Relaxed point defects in NbHf3As3GeO18 (Cm)

Each is one defect in a periodic cell, named by the atoms that it adds and removes. Nearby atoms may have rearranged, and its site needn't be the most stable one. Unless it was free, the lattice is the bulk crystal's, which may come from another functional.

One O vacancy (As9Ge3Hf9Nb3O53), relaxed in r2SCAN:
77
Lattice="-6.8983 0 7.5249 -13.9059 0 -0.064 20.8588 -10.2152 0.096" pbc="T T T"
O -3.192 -3.361 0.236
O 10.666 -10.196 0.315
O 3.723 -6.794 0.281
As 8.985 -10.18 0.449
As 2.045 -6.784 0.385
As -4.865 -3.372 0.358
O -0.642 -3.476 0.933
Hf 1.673 -3.38 0.937
O 13.214 -10.19 1.012
Hf 15.518 -10.179 1.013
Hf 8.497 -6.758 1.031
O 6.274 -6.732 0.982
O -5.414 -1.993 1.141
O 8.447 -8.824 1.249
O 1.529 -5.414 1.193
O -8.383 -3.218 1.177
O 1.489 -1.341 1.199
O 15.411 -8.143 1.268
O 12.455 -6.811 1.345
O 8.492 -4.712 1.252
O 5.488 -10.017 1.448
As -1.068 -3.564 2.546
O 10.021 -6.817 2.615
O 3.08 -3.393 2.559
As -8.067 -0.011 2.56
O -3.884 -0.031 2.562
As 5.766 -6.938 2.654
Nb -8.951 -3.428 2.929
Nb -2.058 -6.875 3.033
O 5.22 -5.284 3.023
O -1.971 -2.19 3.021
Nb -15.984 -0.317 3.007
O 7.481 -6.77 3.105
O -1.958 -4.827 3.112
O 0.494 -3.413 3.144
O -8.885 -1.335 3.099
O 14.42 -10.181 3.162
O 11.99 -8.853 3.172
O 6.488 -10.122 4.278
O -0.417 -6.778 4.316
O -7.372 -3.277 4.327
O 2.007 -8.108 4.45
O 2.028 -5.416 4.45
O -4.949 -4.704 4.408
O -4.914 -1.989 4.437
O -11.982 -1.322 4.35
O 8.942 -8.824 4.48
Hf 9 -6.758 4.522
Hf 2.112 -3.366 4.506
Hf 15.95 -10.144 4.584
O -9.845 -3.316 4.847
As 8.097 -10.164 4.914
O 4.038 -10.119 4.897
O -2.925 -6.79 4.903
As 1.179 -6.753 4.919
As -5.754 -3.344 4.879
O -15.351 -1.903 6.176
O -12.43 -3.371 6.332
O 1.45 -10.17 6.409
O -1.374 -8.74 6.396
O 5.489 -8.169 6.382
O -5.525 -6.779 6.365
O -8.403 -5.338 6.355
O -1.404 -4.762 6.353
Hf -8.479 -3.352 6.425
Hf -1.54 -6.745 6.537
O 0.711 -6.749 6.55
O -6.215 -3.366 6.516
O 7.635 -10.167 6.554
Hf 5.378 -10.14 6.57
O -8.321 -1.365 6.556
Ge -1.96 -3.314 7.066
Ge 4.918 -6.755 7.175
Ge 11.941 -10.112 7.275
O -3.698 -3.341 7.267
O 10.201 -10.127 7.403
O 3.192 -6.771 7.368
